Relaxed surfaces of MnFeOs2 (Cmcm)

Miller indices refer to the conventional cell with roughly a = 5.5 Å, b = 9.0 Å, c = 4.3 Å. A slab's termination, or an adsorbate's site, needn't be the most stable one. Unless it was free, the lattice is the bulk crystal's, which may come from another functional.

A (001) slab with O added as an adsorbate (Fe18Mn18OOs36, net moment 4.4 μB), relaxed in r2SCAN with the first 36 atoms held:
73
Lattice="-7.6419 4.6616 0 -0.4444 -9.3231 0 0 0 25.0687" pbc="T T F"
Mn -4.067 -3.915 5.781
Mn -6.466 0.746 5.781
Mn -1.223 0.746 5.781
Os -2.898 -6.238 6.031
Os -6.709 -3.892 6.031
Os -1.467 -3.892 6.031
Fe -7.906 -1.573 5.968
Os -5.297 -1.577 6.031
Fe -2.664 -1.573 5.968
Os -3.866 0.77 6.031
Os -7.696 3.085 6.031
Fe -5.063 3.088 5.968
Os -0.386 -7.745 8.055
Os -4.22 -5.436 8.055
Mn -1.602 -5.419 8.118
Fe -5.417 -3.092 8.072
Os -2.785 -3.083 8.055
Fe -0.174 -3.092 8.072
Os -6.619 -0.774 8.055
Mn -4.001 -0.757 8.118
Os -1.377 -0.774 8.055
Os -5.184 1.578 8.055
Fe -2.573 1.57 8.072
Mn -6.4 3.904 8.118
Os -2.905 -6.263 10.229
Os -6.69 -3.874 10.229
Mn -4.046 -3.928 10.225
Os -1.447 -3.874 10.229
Fe -7.893 -1.581 10.222
Os -5.304 -1.602 10.229
Fe -2.651 -1.581 10.222
Mn -6.445 0.734 10.225
Mn -1.203 0.734 10.225
Os -3.847 0.787 10.229
Os -7.703 3.06 10.229
Fe -5.05 3.08 10.222
Os -0.386 -7.721 12.341
Os -4.235 -5.451 12.342
Mn -1.638 -5.396 12.348
Os -2.779 -3.065 12.34
Fe -0.189 -3.079 12.349
Os -6.637 -0.787 12.34
Os -1.394 -0.786 12.336
Mn -4.042 -0.739 12.345
Os -5.176 1.603 12.341
Fe -2.59 1.575 12.349
Mn -6.883 -5.391 12.352
Fe -5.435 -3.084 12.353
Mn -6.473 0.75 14.446
Os -2.884 -6.252 14.516
Fe -5.513 -6.225 14.493
Os -6.713 -3.87 14.485
Mn -4.083 -3.908 14.452
Os -1.455 -3.89 14.507
Fe -7.903 -1.584 14.507
Os -5.3 -1.589 14.524
Fe -2.663 -1.572 14.48
Mn -1.223 0.745 14.464
Os -3.855 0.771 14.514
Os -7.688 3.079 14.52
Os -4.189 -5.449 16.521
Os -2.797 -3.082 16.526
Os -1.441 -0.812 16.528
Os -6.607 -0.693 16.526
Os -5.196 1.586 16.531
Os -0.451 -7.71 16.597
Fe -0.193 -3.077 16.605
Fe -2.574 1.565 16.596
Mn -1.612 -5.396 16.748
Fe -5.411 -3.091 16.679
Mn -4.035 -0.732 16.772
Mn -6.431 3.898 16.782
O -6.768 -3.807 17.821
